Relaxed structures from a DFT study of Sb on N's site in free-standing monolayer h-BN

They can include metastable forms and reference structures, such as a clean host or a free molecule. Learned potentials proposed many of the starting structures, and made any amorphous part.

A slab (B81N80Sb), relaxed in rev-vdW-DF2:
162
Lattice="22.5838 0 0 -11.2919 19.5581 0 0 0 16" pbc="T T F"
Sb -0.004 1.448 6.659
B 1.43 2.275 8.15
B 21.151 2.274 8.155
B 11.29 19.355 8.153
N 2.551 1.46 8.576
N 20.032 1.459 8.585
N -1.285 3.652 8.581
N 1.285 3.652 8.577
N -10.027 18.793 8.577
N 10.025 18.793 8.582
B -8.776 19.555 8.649
B 0 4.354 8.651
B 8.775 19.554 8.659
B 3.781 2.176 8.876
B 18.803 2.176 8.887
N 3.772 3.626 8.949
B 2.52 4.359 8.876
B 20.064 4.359 8.879
N 0 5.786 8.903
N 11.292 16.652 8.946
B 10.031 17.369 8.879
B 12.552 17.369 8.872
N -7.536 18.839 8.902
N 7.536 18.838 8.918
B 5.014 0.001 9.021
B 17.57 0.001 9.039
N 5.022 1.45 9.037
N 18.812 3.626 8.956
N -2.512 5.798 9.034
N 2.512 5.798 9.034
B -1.254 6.515 9.018
B 1.254 6.515 9.019
N -8.781 16.657 9.026
N 8.782 16.657 9.041
B -7.531 17.388 9.014
B 7.531 17.388 9.033
N 17.562 1.45 9.051
B 5.019 4.347 9.109
B 17.565 4.347 9.114
B -3.764 6.52 9.142
B 3.764 6.519 9.146
N -1.253 7.962 9.123
N 1.253 7.962 9.127
B -8.782 15.211 9.132
B 8.783 15.211 9.149
B 11.292 15.211 9.1
N -6.278 16.665 9.122
N 6.278 16.665 9.146
N -5.025 18.836 9.132
B 7.524 0 9.202
B 15.061 0 9.219
N 7.526 1.449 9.218
N 15.058 1.449 9.232
B 6.273 2.173 9.152
B 16.311 2.173 9.164
N 6.272 3.622 9.181
N 16.312 3.622 9.189
N 5.018 5.794 9.177
N 17.566 5.795 9.176
B 16.312 6.519 9.248
N -3.763 7.967 9.198
N 3.763 7.967 9.208
B -5.018 8.692 9.246
B -2.507 8.689 9.184
B 0 8.689 9.151
B 2.508 8.689 9.193
N -2.508 10.138 9.224
N 0 10.138 9.209
N 2.508 10.138 9.237
B -3.763 10.865 9.247
B -1.254 10.864 9.228
B 1.254 10.864 9.235
B -7.528 13.04 9.239
B -5.019 13.04 9.246
B 10.038 13.04 9.243
B 12.547 13.04 9.234
N -7.528 14.489 9.191
N -5.021 14.49 9.223
N 5.021 14.49 9.25
N 7.529 14.489 9.214
N 10.038 14.488 9.171
N 12.547 14.488 9.162
B -6.275 15.215 9.18
B -3.765 15.213 9.23
B 6.276 15.215 9.206
N -3.767 16.663 9.213
N 3.768 16.663 9.235
B -5.022 17.387 9.153
B -2.511 17.386 9.244
B 5.022 17.387 9.176
N -2.513 18.834 9.249
N 5.025 18.836 9.152
B 10.036 0 9.281
B 12.548 0 9.288
N 10.036 1.448 9.297
N 12.548 1.448 9.303
B 8.781 2.172 9.273
B 11.292 2.172 9.313
B 13.803 2.173 9.282
N 8.781 3.621 9.293
N 11.292 3.621 9.329
N 13.803 3.621 9.299
B 7.526 4.345 9.257
B 10.036 4.345 9.323
B 12.547 4.345 9.325
B 15.058 4.346 9.262
N 7.527 5.794 9.283
N 10.037 5.794 9.335
N 12.547 5.794 9.335
N 15.057 5.794 9.282
B 6.272 6.518 9.252
B 8.781 6.519 9.32
B 11.292 6.519 9.341
B 13.802 6.519 9.317
N 6.272 7.967 9.282
N 8.782 7.968 9.328
N 11.292 7.968 9.341
N 13.802 7.968 9.321
N 16.312 7.968 9.271
B 5.018 8.692 9.26
B 7.527 8.692 9.311
B 10.037 8.693 9.334
B 12.547 8.693 9.329
B 15.057 8.692 9.299
N -5.018 10.141 9.26
N 5.018 10.141 9.28
N 7.527 10.141 9.311
N 10.037 10.142 9.321
N 12.547 10.142 9.314
N 15.057 10.142 9.293
B -6.273 10.866 9.273
B 3.763 10.864 9.266
B 6.273 10.866 9.294
B 8.782 10.866 9.307
B 11.292 10.867 9.304
B 13.802 10.866 9.293
N -6.273 12.315 9.257
N -3.764 12.314 9.252
N -1.255 12.313 9.251
N 1.255 12.313 9.26
N 3.764 12.314 9.275
N 6.274 12.315 9.282
N 8.783 12.316 9.278
N 11.292 12.315 9.265
N 13.801 12.315 9.261
B -2.509 13.039 9.252
B 0 13.038 9.26
B 2.51 13.039 9.269
B 5.019 13.04 9.271
B 7.528 13.04 9.262
N -2.51 14.488 9.253
N 0 14.488 9.27
N 2.511 14.488 9.27
B -1.255 15.212 9.264
B 1.255 15.212 9.273
B 3.766 15.213 9.253
N -1.256 16.661 9.267
N 1.256 16.661 9.276
B 0 17.385 9.279
B 2.512 17.386 9.259
N 0 18.834 9.29
N 2.513 18.834 9.263

A slab (B144N143Sb), relaxed in r2SCAN+rVV10:
288
Lattice="29.9931 0 0 -14.9966 25.9748 0 0 0 16" pbc="T T F"
Sb -0.001 1.44 6.607
B 1.43 2.268 8.089
B 28.562 2.268 8.089
B 14.996 25.765 8.093
N 2.541 1.453 8.52
N 27.451 1.453 8.52
N -1.28 3.638 8.518
N 1.279 3.638 8.518
N -13.735 25.211 8.524
N 13.734 25.211 8.524
B -0.001 4.337 8.592
B -12.49 25.97 8.597
B 12.489 25.97 8.597
B 3.767 2.167 8.816
B 26.226 2.167 8.82
B 2.51 4.343 8.815
B 27.482 4.343 8.817
N 0 5.763 8.849
B 13.74 23.794 8.824
B 16.252 23.794 8.825
N 3.757 3.612 8.887
N 26.236 3.612 8.89
N 14.996 23.08 8.898
N -11.255 25.258 8.854
N 11.254 25.257 8.858
B 4.995 0.001 8.969
B 24.998 0.001 8.979
N 5.003 1.444 8.978
N 24.99 1.444 8.986
B 5 4.33 9.044
N -2.502 5.775 8.979
N 2.502 5.775 8.976
B -1.249 6.489 8.968
B 1.248 6.49 8.966
N -12.496 23.086 8.988
N 12.496 23.085 8.987
B -11.251 23.813 8.974
B 11.25 23.813 8.978
B 6.249 2.165 9.089
B 23.744 2.165 9.103
N 6.248 3.608 9.114
N 23.745 3.608 9.126
B 24.993 4.33 9.051
N 4.999 5.772 9.113
N 24.995 5.772 9.12
B -3.75 6.494 9.092
B 3.75 6.494 9.087
N -1.248 7.93 9.083
N 1.248 7.93 9.081
B 0 8.654 9.113
N 13.747 20.925 9.127
N 16.246 20.925 9.128
B -12.497 21.646 9.101
B 12.497 21.645 9.102
B 14.996 21.645 9.058
N -10.003 23.093 9.088
N 10.003 23.093 9.099
B -8.751 23.812 9.118
B 8.752 23.812 9.135
N -8.754 25.255 9.084
N 8.755 25.255 9.101
B 7.493 0.001 9.156
B 22.5 0.001 9.176
N 7.496 1.443 9.161
N 22.497 1.443 9.181
B 8.746 2.164 9.226
B 21.248 2.164 9.246
N 8.746 3.607 9.24
B 7.497 4.329 9.195
B 22.497 4.328 9.209
N 7.497 5.771 9.223
N 22.497 5.771 9.236
B 6.247 6.493 9.194
B 23.746 6.493 9.202
N -3.748 7.935 9.162
N 3.748 7.935 9.158
N 6.247 7.935 9.239
N 23.746 7.935 9.245
B -4.997 8.657 9.227
B -2.497 8.654 9.153
B 2.497 8.654 9.151
B 4.997 8.656 9.223
N -2.498 10.097 9.214
N 0 10.097 9.186
N 2.498 10.097 9.213
B -1.249 10.819 9.223
B 1.249 10.819 9.223
N 14.997 18.761 9.236
N 17.495 18.762 9.249
B -11.248 19.483 9.232
B 11.248 19.483 9.241
B 13.747 19.483 9.208
B 16.246 19.483 9.207
N -11.249 20.926 9.17
N -8.751 20.928 9.22
N 8.752 20.928 9.238
N 11.249 20.926 9.176
B -10.001 21.65 9.16
B -7.501 21.648 9.23
B 7.501 21.648 9.25
B 10.001 21.65 9.172
N -7.502 23.091 9.192
N 7.503 23.091 9.214
B -6.252 23.811 9.23
N -6.253 25.254 9.22
N 6.254 25.254 9.242
B 9.994 0 9.269
B 12.495 0 9.341
B 20 0 9.288
N 9.995 1.443 9.274
N 12.495 1.443 9.347
N 19.999 1.443 9.293
B 11.245 2.164 9.318
B 18.748 2.164 9.333
N 11.246 3.607 9.328
N 18.748 3.607 9.343
N 21.248 3.607 9.259
B 9.996 4.328 9.294
B 19.998 4.328 9.31
N 9.996 5.771 9.311
N 19.997 5.771 9.325
B 8.746 6.493 9.283
B 21.247 6.493 9.295
N 8.746 7.936 9.311
N 21.247 7.936 9.32
B 7.497 8.657 9.293
B 22.497 8.657 9.3
N -4.997 10.099 9.271
N 4.998 10.099 9.269
N 7.497 10.1 9.327
N 22.496 10.1 9.333
B -6.247 10.821 9.319
B -3.747 10.82 9.264
B 3.747 10.82 9.263
B 6.247 10.821 9.315
N -6.247 12.265 9.348
N -3.748 12.263 9.306
N -1.249 12.262 9.275
N 1.249 12.262 9.274
N 3.748 12.263 9.304
N 6.248 12.264 9.344
B -4.998 12.986 9.34
B -2.499 12.985 9.307
B 0 12.985 9.293
B 2.499 12.985 9.306
B 4.998 12.986 9.337
N -2.499 14.429 9.34
N 0 14.428 9.331
N 2.499 14.428 9.338
B -1.25 15.151 9.346
B 1.25 15.151 9.346
N 11.248 16.597 9.338
N 13.747 16.597 9.321
N 16.246 16.597 9.32
N 18.745 16.597 9.333
B -9.998 17.319 9.321
B -7.499 17.318 9.343
B 7.499 17.318 9.349
B 9.998 17.319 9.328
B 12.498 17.319 9.306
B 14.997 17.319 9.293
B 17.496 17.319 9.301
N -9.999 18.762 9.276
N -7.5 18.762 9.311
N -5 18.761 9.345
N 7.5 18.762 9.323
N 9.999 18.762 9.287
N 12.498 18.762 9.254
B -8.75 19.484 9.269
B -6.25 19.483 9.313
B 6.25 19.483 9.325
B 8.75 19.484 9.284
N -6.251 20.926 9.282
N -3.751 20.925 9.337
N 3.751 20.925 9.346
N 6.252 20.926 9.299
B -5.001 21.647 9.3
B 5.001 21.647 9.315
N -5.002 23.09 9.282
N -2.501 23.09 9.344
N 5.002 23.09 9.3
B -3.752 23.811 9.313
B 3.752 23.811 9.326
B 6.252 23.812 9.251
N -3.752 25.254 9.311
N 3.753 25.254 9.325
B 14.997 0 9.369
B 17.498 0 9.351
N 14.997 1.443 9.376
N 17.498 1.443 9.357
B 13.746 2.164 9.369
B 16.247 2.164 9.374
N 13.746 3.607 9.377
N 16.247 3.607 9.382
B 12.496 4.328 9.361
B 14.997 4.328 9.386
B 17.498 4.328 9.37
N 12.496 5.771 9.371
N 14.997 5.772 9.391
N 17.497 5.771 9.378
B 11.246 6.493 9.351
B 13.746 6.493 9.386
B 16.247 6.493 9.389
B 18.747 6.493 9.361
N 11.246 7.936 9.367
N 13.747 7.936 9.391
N 16.247 7.936 9.392
N 18.747 7.936 9.373
B 9.996 8.657 9.351
B 12.496 8.658 9.385
B 14.997 8.658 9.393
B 17.497 8.658 9.388
B 19.997 8.657 9.359
N 9.997 10.101 9.371
N 12.497 10.101 9.39
N 14.997 10.101 9.393
N 17.497 10.101 9.392
N 19.997 10.101 9.376
B 8.747 10.822 9.36
B 11.247 10.823 9.386
B 13.747 10.823 9.393
B 16.247 10.823 9.393
B 18.747 10.823 9.389
B 21.247 10.822 9.366
N 8.747 12.265 9.377
N 11.247 12.266 9.39
N 13.747 12.266 9.392
N 16.247 12.267 9.392
N 18.746 12.266 9.392
N 21.246 12.266 9.381
B -7.497 12.987 9.371
B 7.497 12.987 9.368
B 9.997 12.988 9.385
B 12.497 12.988 9.388
B 14.997 12.988 9.387
B 17.496 12.988 9.389
B 19.996 12.988 9.387
N -7.498 14.431 9.377
N -4.998 14.429 9.36
N 4.999 14.429 9.357
N 7.498 14.43 9.375
N 9.998 14.431 9.38
N 12.497 14.432 9.376
N 14.997 14.432 9.372
N 17.496 14.432 9.376
N 19.996 14.431 9.381
B -8.748 15.153 9.372
B -6.248 15.152 9.369
B -3.749 15.151 9.357
B 3.749 15.151 9.355
B 6.248 15.152 9.367
B 8.748 15.153 9.372
B 11.248 15.153 9.367
B 13.747 15.154 9.358
B 16.246 15.154 9.357
B 18.746 15.154 9.366
N -8.749 16.597 9.35
N -6.249 16.596 9.362
N -3.75 16.595 9.367
N -1.25 16.594 9.366
N 1.25 16.594 9.366
N 3.75 16.595 9.366
N 6.249 16.596 9.364
N 8.749 16.597 9.355
B -4.999 17.317 9.359
B -2.5 17.316 9.368
B 0 17.316 9.37
B 2.5 17.316 9.368
B 5 17.317 9.362
N -2.5 18.76 9.369
N 0 18.76 9.377
N 2.5 18.76 9.37
N 5.001 18.761 9.351
B -3.75 19.482 9.351
B -1.25 19.481 9.372
B 1.25 19.481 9.373
B 3.75 19.482 9.356
N -1.25 20.925 9.369
N 1.25 20.925 9.371
B -2.501 21.646 9.351
B 0 21.646 9.37
B 2.501 21.646 9.357
N 0 23.089 9.368
N 2.501 23.09 9.352
B -1.251 23.811 9.359
B 1.251 23.811 9.363
N -1.251 25.254 9.361
N 1.251 25.254 9.365

A slab (B81N80Sb, charge -1, net moment 1 μB), relaxed in rev-vdW-DF2:
162
Lattice="22.5838 0 0 -11.2919 19.5581 0 0 0 16" pbc="T T F"
Sb 0 1.441 6.64
B 1.345 2.223 8.279
B 21.239 2.223 8.279
B 11.292 19.453 8.287
N 2.529 1.448 8.69
N 20.055 1.448 8.689
N -1.264 3.637 8.681
N 1.264 3.638 8.682
N -10.028 18.817 8.696
N 10.028 18.817 8.696
B 2.509 0 8.769
B 20.074 0 8.77
B 0 4.346 8.754
B 3.755 2.165 8.926
B 18.828 2.165 8.924
B -2.498 4.343 8.914
B 2.498 4.343 8.917
B -10.035 17.397 8.932
B 10.035 17.397 8.934
N 3.765 3.622 8.968
N 18.819 3.622 8.965
N 0 5.795 8.971
N 11.292 16.66 8.98
N -7.528 18.834 8.994
N 7.528 18.834 8.996
B 5.011 -0.002 9.092
B 17.573 -0.002 9.093
N 5.016 1.446 9.082
N 17.568 1.446 9.081
B 5.007 4.34 9.103
B 17.577 4.34 9.098
N -2.506 5.795 9.06
N 2.506 5.794 9.064
B -3.756 6.513 9.145
B -1.249 6.514 9.066
B 1.249 6.514 9.069
B 11.292 15.225 9.112
N -8.782 16.664 9.083
N 8.782 16.664 9.087
B -7.53 17.393 9.092
B 7.53 17.393 9.096
N 7.524 1.448 9.242
N 15.059 1.448 9.241
B 6.263 2.169 9.168
B 16.321 2.169 9.166
N 6.27 3.62 9.171
N 16.314 3.62 9.167
B 7.52 4.342 9.232
B 15.064 4.342 9.227
N 5.015 5.793 9.163
N 7.525 5.794 9.246
N 15.059 5.794 9.239
N 17.569 5.793 9.155
B 3.755 6.513 9.152
B 6.266 6.515 9.225
B 16.318 6.515 9.216
N -3.761 7.966 9.212
N -1.253 7.967 9.173
N 1.253 7.967 9.177
N 3.761 7.966 9.22
N 16.313 7.967 9.249
B -5.014 8.69 9.249
B -2.505 8.688 9.222
B 0 8.689 9.207
B 2.505 8.688 9.228
N 11.292 12.318 9.247
B 10.038 13.047 9.233
B 12.546 13.047 9.23
N -7.528 14.491 9.233
N 7.529 14.491 9.241
N 10.037 14.492 9.176
N 12.547 14.492 9.173
B -8.784 15.223 9.167
B -6.275 15.218 9.245
B 8.784 15.223 9.171
N -6.274 16.663 9.201
N 6.274 16.663 9.207
B -5.022 17.387 9.235
B 5.022 17.387 9.239
N -5.021 18.833 9.204
N 5.021 18.833 9.207
B 7.522 -0.001 9.254
B 10.035 -0.001 9.323
B 12.549 -0.001 9.323
B 15.062 -0.001 9.255
N 10.036 1.448 9.311
N 12.548 1.448 9.31
B 8.777 2.171 9.277
B 11.292 2.172 9.309
B 13.807 2.171 9.275
N 8.78 3.621 9.272
N 11.292 3.621 9.301
N 13.804 3.621 9.269
B 10.035 4.344 9.289
B 12.549 4.344 9.287
N 10.036 5.794 9.288
N 12.548 5.794 9.285
B 8.779 6.517 9.275
B 11.292 6.518 9.29
B 13.805 6.517 9.269
N 6.271 7.967 9.259
N 8.781 7.968 9.284
N 11.292 7.968 9.29
N 13.803 7.968 9.278
B 5.014 8.689 9.259
B 7.524 8.692 9.28
B 10.036 8.693 9.288
B 12.548 8.693 9.285
B 15.059 8.692 9.271
N -5.017 10.141 9.281
N -2.508 10.14 9.277
N 0 10.141 9.274
N 2.508 10.14 9.284
N 5.017 10.141 9.292
N 7.527 10.142 9.292
N 10.037 10.143 9.285
N 12.547 10.143 9.281
N 15.057 10.142 9.282
B -6.272 10.867 9.286
B -3.762 10.865 9.293
B -1.254 10.864 9.295
B 1.254 10.864 9.299
B 3.762 10.864 9.302
B 6.272 10.867 9.297
B 8.782 10.869 9.284
B 11.292 10.87 9.273
B 13.802 10.869 9.277
N -6.273 12.316 9.29
N -3.764 12.315 9.316
N -1.254 12.314 9.331
N 1.255 12.314 9.335
N 3.764 12.315 9.325
N 6.273 12.316 9.3
N 8.783 12.317 9.268
N 13.801 12.317 9.261
B -7.528 13.045 9.263
B -5.019 13.041 9.302
B -2.509 13.039 9.331
B 0 13.038 9.344
B 2.509 13.039 9.338
B 5.019 13.041 9.312
B 7.528 13.045 9.272
N -5.019 14.489 9.296
N -2.509 14.488 9.341
N 2.509 14.488 9.347
N 5.019 14.489 9.304
B -3.765 15.214 9.314
B 3.765 15.214 9.321
B 6.275 15.218 9.253
N -3.764 16.661 9.299
N 3.765 16.661 9.304
B -2.512 17.386 9.322
B 2.512 17.386 9.325
N -2.511 18.834 9.309
N 0 18.834 9.341
N 2.511 18.834 9.311
N 0 14.488 9.36
B -1.255 15.212 9.353
B 1.255 15.212 9.355
N -1.255 16.661 9.351
N 1.255 16.661 9.353
B 0 17.385 9.351

A slab (B144N143Sb, charge -1, net moment 1 μB), relaxed in r2SCAN+rVV10:
288
Lattice="29.9931 0 0 -14.9966 25.9748 0 0 0 16" pbc="T T F"
Sb 0 1.443 6.675
B 1.328 2.209 8.329
B 28.665 2.209 8.329
B 14.997 25.884 8.329
N 2.515 1.441 8.737
N 27.478 1.441 8.738
N -1.256 3.622 8.736
N 1.256 3.622 8.736
N -13.738 25.241 8.737
N 13.738 25.241 8.737
B 2.497 0.001 8.812
B 27.496 0.001 8.813
B 0 4.327 8.81
B 3.736 2.156 8.963
B 26.257 2.156 8.963
N 3.747 3.607 9.007
N 26.246 3.607 9.006
B -2.485 4.323 8.961
B 2.485 4.323 8.961
N 0 5.772 9.022
N 14.997 23.091 9.009
B -13.745 23.826 8.963
B 13.745 23.826 8.964
N -11.248 25.253 9.026
N 11.248 25.253 9.028
B 4.989 -0.001 9.116
B 25.004 -0.001 9.118
N 4.995 1.441 9.11
N 24.999 1.441 9.111
B 4.984 4.321 9.134
B 25.009 4.321 9.132
N -2.495 5.77 9.105
N 2.495 5.77 9.106
B -1.244 6.486 9.11
B 1.244 6.486 9.11
B 14.997 21.662 9.136
N -12.497 23.093 9.11
N 12.497 23.094 9.111
B -11.251 23.819 9.115
B 11.251 23.819 9.117
N 7.494 1.441 9.247
N 22.5 1.442 9.247
B 6.236 2.16 9.187
B 23.757 2.16 9.187
N 6.243 3.605 9.194
N 23.75 3.605 9.193
B 7.488 4.324 9.244
B 22.505 4.324 9.242
N 4.994 5.769 9.192
N 24.999 5.769 9.19
B -3.739 6.485 9.182
B 3.739 6.485 9.184
B 6.239 6.487 9.243
B 23.754 6.487 9.241
N -3.746 7.934 9.241
N -1.248 7.936 9.205
N 1.248 7.936 9.206
N 3.745 7.934 9.242
B -2.495 8.653 9.246
B 0 8.654 9.229
B 2.495 8.652 9.246
B 13.748 19.493 9.246
B 16.246 19.493 9.246
N -11.248 20.929 9.246
N 11.248 20.929 9.247
N 13.747 20.93 9.196
N 16.246 20.93 9.195
B -12.5 21.659 9.187
B 12.5 21.659 9.188
N -9.998 23.091 9.211
N 9.998 23.091 9.215
B -8.752 23.813 9.235
B 8.753 23.813 9.238
N -8.75 25.253 9.213
N 8.751 25.253 9.215
B 7.49 -0.001 9.252
B 9.993 -0.001 9.297
B 12.495 -0.001 9.303
B 14.997 -0.001 9.3
B 17.498 -0.001 9.301
B 20 -0.001 9.296
B 22.503 -0.001 9.253
N 9.995 1.442 9.293
N 12.496 1.442 9.298
N 14.997 1.442 9.295
N 17.497 1.442 9.296
N 19.998 1.442 9.292
B 8.74 2.162 9.272
B 11.243 2.163 9.294
B 13.746 2.163 9.293
B 16.248 2.163 9.292
B 18.75 2.163 9.293
B 21.253 2.162 9.272
N 8.744 3.606 9.272
N 11.245 3.606 9.29
N 13.746 3.607 9.288
N 16.247 3.607 9.287
N 18.748 3.606 9.289
N 21.249 3.606 9.27
B 9.991 4.326 9.282
B 12.494 4.327 9.286
B 14.997 4.327 9.284
B 17.499 4.327 9.286
B 20.002 4.326 9.281
N 7.494 5.77 9.257
N 9.995 5.771 9.282
N 12.496 5.771 9.282
N 14.997 5.771 9.28
N 17.497 5.771 9.283
N 19.998 5.77 9.282
N 22.499 5.77 9.255
B 8.741 6.49 9.275
B 11.243 6.491 9.282
B 13.746 6.492 9.279
B 16.248 6.492 9.279
B 18.75 6.491 9.283
B 21.252 6.49 9.275
N 6.245 7.934 9.271
N 8.745 7.935 9.283
N 11.246 7.936 9.281
N 13.746 7.936 9.276
N 16.247 7.936 9.277
N 18.747 7.936 9.283
N 21.248 7.935 9.283
N 23.748 7.934 9.27
B -4.992 8.653 9.27
B 4.992 8.653 9.271
B 7.492 8.654 9.284
B 9.994 8.656 9.284
B 12.495 8.657 9.278
B 14.997 8.657 9.275
B 17.498 8.657 9.279
B 19.999 8.656 9.285
B 22.501 8.654 9.284
N -4.997 10.1 9.294
N -2.498 10.1 9.285
N 0 10.101 9.278
N 2.498 10.1 9.286
N 4.996 10.1 9.294
N 7.496 10.1 9.294
N 9.996 10.101 9.286
N 12.496 10.101 9.278
N 14.997 10.101 9.275
N 17.497 10.101 9.279
N 19.997 10.101 9.289
N 22.497 10.1 9.296
B -6.245 10.82 9.3
B -3.746 10.82 9.299
B -1.249 10.82 9.293
B 1.248 10.82 9.293
B 3.746 10.82 9.299
B 6.245 10.82 9.299
B 8.745 10.821 9.292
B 11.245 10.823 9.282
B 13.746 10.823 9.276
B 16.247 10.823 9.277
B 18.748 10.823 9.284
B 21.248 10.821 9.294
N -6.247 12.265 9.309
N -3.748 12.266 9.314
N -1.249 12.266 9.313
N 1.249 12.266 9.313
N 3.748 12.266 9.313
N 6.247 12.265 9.306
N 8.747 12.266 9.295
N 11.247 12.266 9.285
N 13.747 12.267 9.279
N 16.247 12.267 9.279
N 18.747 12.266 9.287
N 21.246 12.266 9.298
B -7.496 12.987 9.305
B -4.997 12.986 9.314
B -2.498 12.986 9.317
B 0 12.986 9.318
B 2.498 12.986 9.317
B 4.997 12.986 9.312
B 7.496 12.987 9.302
B 9.996 12.988 9.291
B 12.496 12.989 9.283
B 14.997 12.99 9.28
B 17.497 12.989 9.284
B 19.997 12.988 9.294
N -7.498 14.431 9.308
N -4.998 14.431 9.318
N -2.499 14.431 9.323
N 0 14.431 9.325
N 2.499 14.431 9.322
N 4.998 14.431 9.315
N 7.498 14.431 9.305
N 9.997 14.432 9.295
N 12.497 14.432 9.287
N 14.997 14.433 9.284
N 17.496 14.432 9.288
N 19.996 14.432 9.297
B -8.747 15.154 9.304
B -6.248 15.152 9.314
B -3.749 15.152 9.321
B -1.249 15.152 9.324
B 1.25 15.152 9.324
B 3.749 15.152 9.319
B 6.248 15.152 9.311
B 8.747 15.154 9.301
B 11.247 15.155 9.292
B 13.747 15.157 9.286
B 16.246 15.157 9.286
B 18.746 15.156 9.294
N -8.748 16.597 9.307
N -6.248 16.596 9.316
N -3.749 16.595 9.322
N -1.25 16.595 9.324
N 1.25 16.595 9.323
N 3.749 16.595 9.319
N 6.248 16.596 9.312
N 8.748 16.597 9.304
N 11.247 16.598 9.294
N 13.747 16.598 9.285
N 16.246 16.598 9.286
N 18.746 16.598 9.295
B -9.998 17.321 9.3
B -7.498 17.319 9.312
B -4.999 17.317 9.319
B -2.499 17.317 9.322
B 0 17.316 9.323
B 2.499 17.317 9.32
B 4.999 17.317 9.316
B 7.499 17.319 9.308
B 9.998 17.321 9.298
B 12.498 17.324 9.285
B 14.997 17.325 9.279
B 17.496 17.324 9.286
N -9.998 18.763 9.295
N -7.498 18.761 9.311
N -4.998 18.76 9.319
N -2.499 18.76 9.321
N 0 18.76 9.32
N 2.499 18.76 9.319
N 4.999 18.76 9.316
N 7.498 18.761 9.309
N 9.998 18.763 9.294
N 12.498 18.764 9.274
N 14.997 18.765 9.26
N 17.496 18.764 9.274
B -11.249 19.49 9.273
B -8.749 19.486 9.299
B -6.249 19.483 9.314
B -3.749 19.482 9.319
B -1.25 19.481 9.319
B 1.25 19.481 9.318
B 3.75 19.482 9.316
B 6.249 19.483 9.312
B 8.749 19.486 9.298
B 11.249 19.49 9.273
N -8.748 20.926 9.288
N -6.248 20.924 9.311
N -3.749 20.924 9.317
N -1.25 20.924 9.316
N 1.25 20.924 9.315
N 3.749 20.924 9.315
N 6.248 20.924 9.31
N 8.748 20.926 9.289
B -7.5 21.648 9.294
B -5 21.646 9.313
B -2.5 21.646 9.316
B 0 21.646 9.314
B 2.5 21.646 9.313
B 5 21.646 9.311
B 7.5 21.648 9.295
B -10.001 21.653 9.25
B 10.001 21.653 9.252
N -7.498 23.089 9.282
N -4.999 23.088 9.31
N -2.499 23.088 9.313
N 0 23.088 9.31
N 2.499 23.088 9.31
N 4.999 23.088 9.309
N 7.499 23.089 9.284
B -6.252 23.811 9.295
B -3.751 23.81 9.311
B -1.25 23.81 9.309
B 1.25 23.81 9.308
B 3.751 23.81 9.308
B 6.252 23.811 9.295
N -6.25 25.253 9.289
N -3.75 25.253 9.307
N -1.25 25.253 9.304
N 1.25 25.253 9.303
N 3.75 25.253 9.305
N 6.251 25.253 9.289
